Relaxed structures: Pmn21 Ag3PSe4(010) on P4/nmm LaOF(101)

1 cell of Ag3PSe4(010) on 2 of LaOF(101), with [001] along [10-1]; the film is strained by +3.8% and +1.8% in the plane and −3.4% along its normal. The learned potential PET-MAD placed the film on the substrate, for up to three pairs of terminations. DFT then relaxed up to 6 Å on each side of the interface, with the rest of the substrate held and the rest of the film rigid, and the same atoms of each slab alone.

The strained slab of Pmn21 Ag3PSe4(010) alone (24 Ag, 8 P and 32 Se atoms), relaxed in r2SCAN+rVV10:
64
Lattice="0 7.0767 0 -8.1174 0 0 0 0 40.32" pbc="T T F"
Se -7.894 3.928 7.347
Se -4.257 3.933 7.367
Se -6.106 0.98 8.214
P -6.08 3.231 8.435
Ag -8.102 6.248 8.378
Ag -4.118 6.276 8.379
Ag -2.009 3.501 8.791
Se -2.034 0.628 9.059
Se -6.085 4.118 10.499
Ag -6.116 6.868 10.613
P -2.035 6.79 11.082
Se -2.018 4.55 11.245
Ag -4.162 2.997 11.834
Ag -7.984 2.999 11.855
Se -3.877 0.418 12.128
Se -0.211 0.443 12.149
Se -4.266 3.971 14.334
Se -7.933 3.958 14.364
Ag -3.931 6.527 14.632
Ag -0.112 6.541 14.644
Se -6.075 1.008 15.303
P -6.092 3.24 15.422
Ag -2.083 3.377 15.743
Se -2.034 0.624 15.965
Se -6.085 4.165 17.446
Ag -6.143 6.923 17.677
P -2.036 6.783 17.99
Se -2.012 4.551 18.11
Ag -7.984 2.999 18.779
Ag -4.162 2.997 18.758
Se -3.877 0.418 19.052
Se -0.211 0.443 19.074
Se -7.933 3.958 21.288
Se -4.266 3.971 21.259
Ag -3.931 6.527 21.556
Ag -0.112 6.541 21.569
Se -6.075 1.008 22.228
P -6.092 3.24 22.347
Ag -2.083 3.377 22.667
Se -2.034 0.624 22.89
Se -6.085 4.165 24.37
Ag -6.143 6.923 24.601
P -2.036 6.783 24.915
Se -2.012 4.551 25.035
Ag -7.984 2.999 25.704
Ag -4.162 2.997 25.682
Se -3.877 0.418 25.977
Se -0.211 0.443 25.998
Se -7.933 3.958 28.213
Se -4.266 3.971 28.183
Ag -3.931 6.527 28.48
Ag -0.112 6.541 28.493
Se -6.08 1.009 29.085
P -6.09 3.24 29.244
Ag -2.056 3.324 29.736
Se -2.035 0.558 29.854
Se -6.102 4.137 31.273
Ag -6.146 7.028 31.519
Ag -0.018 2.678 31.948
P -2.059 6.733 31.92
Ag -4.047 2.7 31.973
Se -2.036 4.497 32.137
Se -3.882 0.363 32.986
Se -0.249 0.373 33.009
